Relaxed structures from a DFT study of the aqueous equilibrium [Ge(OH)2(H2O)] ⇌ [Ge(OH)3]⁻ + H⁺

They can include metastable forms and fragments. Learned potentials proposed many of the starting structures.

A dissolved species (1 Ge, 4 H and 3 O atoms, singlet), relaxed in B3LYP-D4 in a continuum of water:
8
pbc="F F F"
Ge -0.282 1.032 -0.278
O -1.499 -0.273 -0.798
O 1.391 -0.514 -0.04
O -0.744 0.745 1.497
H 1.913 -0.624 -0.854
H -1.548 -0.329 -1.766
H -0.272 1.362 2.078
H 1.041 -1.4 0.161

A dissolved species (1 Ge, 2 H and 2 O atoms, singlet), relaxed in B3LYP-D4 in a continuum of water:
5
pbc="F F F"
Ge -0.493 0.15 0.702
O 1.052 0.873 0.039
O -0.585 -1.014 -0.707
H 1.39 1.582 0.61
H -1.365 -1.591 -0.644

A dissolved species (1 Ge, 6 H and 4 O atoms, singlet), relaxed in B3LYP-D4 in a continuum of water:
11
pbc="F F F"
Ge -0.582 -0.06 -0.089
O 1.098 -0.849 -0.255
O 0.209 1.439 0.682
O -0.719 -0.974 2.299
O -0.168 1.127 -2.345
H 0.786 1.279 -2.446
H -0.463 2.103 0.9
H 0.166 -0.948 2.698
H 1.02 -1.73 -0.654
H -0.951 -1.917 2.285
H -0.396 0.529 -3.074

A dissolved species (1 Ge, 2 H and 2 O atoms, singlet), relaxed in B3LYP-D4 in a continuum of water:
5
pbc="F F F"
Ge -0.416 -0.299 0.995
O 0.768 0.806 0.131
O -1.007 -1.109 -0.529
H 1.247 1.383 0.749
H -0.592 -0.781 -1.346

A dissolved species with 12 outer waters (1 Ge, 28 H and 15 O atoms, singlet), relaxed in B3LYP-D4 in a continuum of water:
44
pbc="F F F"
Ge 1.385 1.547 1.268
O -0.247 1.126 0.44
O 1.972 -0.444 1.462
O 0.579 1.553 2.957
H 2.239 -0.814 0.563
H -0.133 1.19 -0.536
H 1.153 1.994 3.603
H 1.285 -1.082 1.84
O 2.617 -1.339 -0.948
H 2.854 -0.526 -1.45
H 1.76 -1.617 -1.35
O 0.142 -2.125 2.386
H -0.284 -1.58 3.097
H -0.467 -2.029 1.617
O -0.873 -0.368 4.207
H -1.804 -0.119 4
H -0.338 0.351 3.786
O 3.966 2.94 -0.653
H 3.774 3.851 -0.925
H 3.312 2.751 0.051
O 3.003 1.037 -2.365
H 3.403 1.762 -1.822
H 3.492 1.026 -3.202
O -3.898 -0.446 -0.355
H -3.973 -0.314 -1.312
H -3.014 -0.873 -0.222
O -3.423 0.462 3.482
H -3.22 0.964 2.649
H -3.767 1.124 4.099
O 0.265 1.01 -2.326
H 1.244 1.112 -2.425
H -0.134 1.589 -2.991
O -2.858 1.71 1.117
H -1.9 1.574 0.915
H -3.312 1.058 0.536
O -1.38 -1.369 0.207
H -0.991 -0.473 0.372
H -0.922 -1.656 -0.619
O 0.109 -1.742 -2.066
H 0.063 -0.796 -2.335
H -0.095 -2.277 -2.868
O -0.459 -3.346 -4.25
H -1.312 -3.14 -4.665
H 0.187 -3.258 -4.97

A dissolved species with 12 outer waters (1 Ge, 28 H and 15 O atoms, singlet), relaxed in B3LYP-D4 in a continuum of water:
44
pbc="F F F"
Ge -0.256 1.845 -1.053
O -1.518 0.563 -1.546
O 1.337 0.442 -0.918
O -0.723 1.571 0.755
H 2.128 0.574 -1.52
H -1.371 0.214 -2.454
H -0.16 2.119 1.349
H 1.135 -0.545 -0.859
O 5.036 0.714 0.063
H 4.274 0.745 0.693
H 5.566 1.5 0.266
O -1.01 -0.902 -3.895
H -1.144 -1.72 -3.363
H -1.708 -0.921 -4.566
O 1.713 -1.389 2.914
H 0.803 -1.356 2.539
H 1.601 -1.229 3.863
O -4.91 -0.284 0.811
H -5.577 0.006 0.17
H -4.384 0.529 1.022
O -0.709 -1.002 1.638
H -0.656 -0.052 1.355
H -1.488 -1.334 1.135
O 1.113 2.836 2.459
H 1.454 3.681 2.13
H 1.778 2.162 2.175
O -1.306 -2.968 -2.071
H -1.537 -3.896 -2.227
H -1.977 -2.615 -1.436
O 3.596 0.768 -2.274
H 3.674 1.632 -2.707
H 4.197 0.812 -1.487
O 0.825 -2.092 -0.472
H 0.144 -2.478 -1.068
H 0.33 -1.847 0.342
O 2.696 0.786 1.517
H 2.175 0.68 0.69
H 2.431 0.01 2.069
O -2.661 -1.487 -0.254
H -3.545 -1.181 0.056
H -2.262 -0.69 -0.704
O -3.348 1.893 1.379
H -2.384 1.778 1.163
H -3.37 2.128 2.319

A dissolved species with 12 outer waters (1 Ge, 30 H and 16 O atoms, singlet), relaxed in B3LYP-D4 in a continuum of water:
47
pbc="F F F"
Ge -1.148 0.973 0.307
O 0.437 0.046 0.777
O -0.588 2.534 1.171
O -2.053 0.387 2.142
O 0.18 0.92 -3.361
H 0.659 1.66 -2.909
H -0.557 3.288 0.539
H -1.335 0.22 2.808
H 0.459 -0.839 0.335
H -2.53 -0.489 2.017
H 0.165 1.163 -4.299
O 3.899 -0.608 -1.575
H 4.529 -0.254 -2.221
H 3.116 -0.89 -2.109
O 1.578 -1.342 -2.849
H 1.066 -0.525 -3.096
H 1.63 -1.877 -3.655
O -2.362 -2.337 -0.871
H -2.757 -3.086 -1.384
H -2.56 -1.534 -1.379
O -3.224 -1.948 1.689
H -2.975 -2.13 0.747
H -4.192 -1.911 1.696
O 0.31 -0.005 3.469
H 0.535 -0.11 2.507
H 0.533 0.94 3.646
O 0.411 -2.387 -0.553
H -0.559 -2.429 -0.71
H 0.796 -2.09 -1.409
O 0.783 2.714 3.453
H 0.266 2.717 2.598
H 0.253 3.239 4.071
O -0.28 4.547 -0.753
H -1.055 4.615 -1.33
H 0.367 3.994 -1.258
O 1.519 2.87 -1.975
H 1.985 2.346 -1.258
H 2.221 3.304 -2.482
O -3.395 -4.501 -2.183
H -4.321 -4.394 -2.453
H -2.923 -4.701 -3.008
O 2.648 1.377 -0.07
H 3.153 0.697 -0.573
H 1.855 0.889 0.278
O 1.538 -1.788 5.166
H 1.089 -1.148 4.561
H 0.832 -2.115 5.743

A dissolved species with 12 outer waters (1 Ge, 30 H and 16 O atoms, singlet), relaxed in B3LYP-D4 in a continuum of water:
47
pbc="F F F"
Ge -0.256 0.217 -1.21
O 1.285 -0.863 -1.462
O 0.713 1.353 -0.123
O -0.825 -0.962 0.531
O 1.364 2.42 -3.772
H 2.027 1.898 -3.262
H 0.242 2.214 0.009
H -0.087 -1.005 1.167
H 1.12 -1.539 -2.138
H -1.046 -1.924 0.305
H 0.746 1.756 -4.149
O -0.312 -2.81 4.033
H -0.313 -1.817 3.964
H -1.242 -3.056 4.152
O -0.513 0.625 -4.835
H -0.113 -0.157 -5.248
H -0.969 0.276 -4.051
O -0.605 3.749 0.114
H -0.514 3.988 -0.839
H -1.534 3.439 0.229
O -0.128 4.343 -2.54
H -0.922 4.409 -3.091
H 0.415 3.626 -2.961
O -1.22 -3.487 -0.012
H -2.071 -3.838 0.294
H -0.548 -3.82 0.638
O 3.203 0.882 -2.343
H 3.812 0.422 -2.94
H 2.578 0.184 -2.022
O 1.841 0.312 2.11
H 1.448 0.765 1.319
H 2.143 -0.552 1.741
O -3.146 2.73 0.604
H -3.56 2.383 -0.201
H -2.956 1.933 1.154
O -0.233 -0.102 3.837
H 0.519 0.067 3.211
H -1.033 0.185 3.349
O 0.718 -3.951 1.814
H 0.35 -3.565 2.655
H 1.078 -4.818 2.052
O 2.465 -2.027 0.752
H 2.027 -1.671 -0.058
H 1.866 -2.728 1.091
O -2.494 0.534 2.155
H -3.278 0.049 2.458
H -2.045 -0.068 1.519

A dissolved species (1 Ge, 3 H and 3 O atoms, charge -1, singlet), relaxed in B3LYP-D4 in a continuum of water:
7
pbc="F F F"
Ge 0.668 0.452 -0.424
O -0.781 1.42 0.374
O -0.408 -0.905 -1.235
O 0.952 -0.753 1.035
H 1.641 -0.395 1.614
H -1.427 0.811 0.768
H -0.646 -0.63 -2.133

A dissolved species (1 Ge, 3 H and 3 O atoms, charge -1, singlet), relaxed in B3LYP-D4 in a continuum of water:
7
pbc="F F F"
Ge -0.14 -0.543 0.45
O 0.933 -0.453 -1.148
O 0.629 1.041 1.174
O -1.567 0.533 -0.224
H -2.317 -0.038 -0.448
H 1.415 0.811 1.693
H 1.047 -1.35 -1.497

A dissolved species with 12 outer waters (1 Ge, 27 H and 15 O atoms, charge -1, singlet), relaxed in B3LYP-D4 in a continuum of water:
43
pbc="F F F"
Ge 0.095 -0.102 -0.296
O 0.947 -0.595 -1.952
O 1.521 0.964 0.382
O -0.734 1.419 -1.047
H -1.526 1.112 -1.537
H 2.031 0.424 1.027
H 1.499 -1.394 -1.801
O 2.502 -2.875 -1.239
H 2.102 -2.996 -0.348
H 2.269 -3.678 -1.728
O 1.298 -2.887 1.287
H 0.474 -2.408 1.073
H 1.018 -3.686 1.76
O 3.018 2.74 -0.986
H 3.312 3.372 -0.314
H 2.474 2.078 -0.483
O -1.01 -1.226 -3.703
H -0.261 -1.046 -3.07
H -1.11 -2.19 -3.706
O -3.796 0.845 1.928
H -3.575 0.582 2.835
H -3.577 0.058 1.377
O 0.445 2.63 2.281
H -0.477 2.745 1.947
H 0.872 2.098 1.562
O -3.076 -1.227 0.23
H -3.389 -2.135 0.366
H -2.1 -1.273 0.31
O -1.995 2.779 0.975
H -2.634 2.121 1.332
H -1.559 2.313 0.215
O 0.847 0.653 4.115
H 0.03 0.143 4.225
H 0.608 1.39 3.493
O -3 0.114 -2.301
H -2.359 -0.418 -2.83
H -3.135 -0.406 -1.483
O 1.926 1.109 -3.803
H 1.538 0.784 -4.628
H 1.583 0.488 -3.107
O 2.655 -0.662 2.431
H 2.023 -0.267 3.076
H 2.226 -1.491 2.135

A dissolved species with 12 outer waters (1 Ge, 27 H and 15 O atoms, charge -1, singlet), relaxed in B3LYP-D4 in a continuum of water:
43
pbc="F F F"
Ge 0.045 -1.568 0.548
O 1.011 -1.158 -1.058
O 0.774 -0.045 1.389
O -1.597 -0.655 0.056
H -2.221 -1.315 -0.318
H 0.407 0.034 2.296
H 0.968 -1.937 -1.655
O -1.69 1.521 -1.534
H -0.828 1.456 -2.011
H -1.681 0.716 -0.947
O -2.706 0.632 2.13
H -2.338 0.127 1.35
H -3.507 0.153 2.388
O 2.854 2.347 -1.261
H 2.264 2.508 -0.485
H 3.216 1.447 -1.092
O -1.111 -4.485 -0.857
H -1.224 -5.432 -0.679
H -0.708 -4.113 -0.049
O 1.154 2.549 0.899
H 0.278 2.943 0.672
H 0.981 1.573 1.028
O 2.102 3.514 3.278
H 2.845 4.09 3.048
H 1.764 3.181 2.408
O 0.779 1.025 -2.663
H 0.843 0.206 -2.104
H 1.479 1.604 -2.288
O 3.56 -0.318 -0.754
H 4.082 -0.719 -1.464
H 2.641 -0.686 -0.868
O -1.342 3.53 0.225
H -1.517 2.827 -0.46
H -1.3 4.362 -0.27
O 0.674 -3.432 -2.735
H 1.466 -3.988 -2.787
H 0.067 -3.914 -2.13
O -0.588 0.389 3.844
H -0.708 -0.409 4.379
H -1.418 0.464 3.307
O -3.228 -2.676 -1.139
H -3.974 -2.952 -0.586
H -2.568 -3.4 -1.05

A dissolved species with 12 outer waters (1 Ge, 27 H and 15 O atoms, charge -1, singlet), relaxed in B3LYP-D4 in a continuum of water:
43
pbc="F F F"
Ge -0.787 -0.277 0.912
O 0.144 -0.104 -0.777
O 0.376 0.96 1.772
O -2.062 1.087 0.627
H -2.938 0.685 0.431
H 1.112 0.461 2.187
H -0.067 -0.879 -1.342
O 1.823 2.778 0.305
H 1.311 2.128 0.854
H 1.357 2.743 -0.562
O -1.676 -3.441 0.028
H -1.641 -4.25 0.562
H -1.414 -2.711 0.631
O -0.205 -2.56 -2.236
H 0.748 -2.786 -2.13
H -0.658 -3.004 -1.491
O -3.982 -2.49 -1.171
H -3.206 -2.908 -0.729
H -4.697 -3.14 -1.093
O 2.698 -0.83 -0.235
H 3.282 -0.049 -0.391
H 1.776 -0.507 -0.436
O 2.545 -2.973 -1.915
H 2.708 -2.217 -1.296
H 2.765 -3.767 -1.406
O -0.572 3.103 3.132
H -0.217 2.311 2.651
H 0.153 3.744 3.113
O -4.554 -0.09 0.041
H -4.377 -0.975 -0.365
H -5.02 -0.285 0.868
O 4.139 1.519 -0.359
H 3.325 2.036 -0.114
H 4.387 1.841 -1.238
O 0.292 2.315 -1.984
H -0.477 2.79 -1.595
H 0.209 1.395 -1.614
O 2.566 -0.696 2.518
H 3.357 -0.222 2.816
H 2.685 -0.8 1.54
O -1.827 3.445 -0.55
H -1.926 2.57 -0.07
H -1.457 4.049 0.111
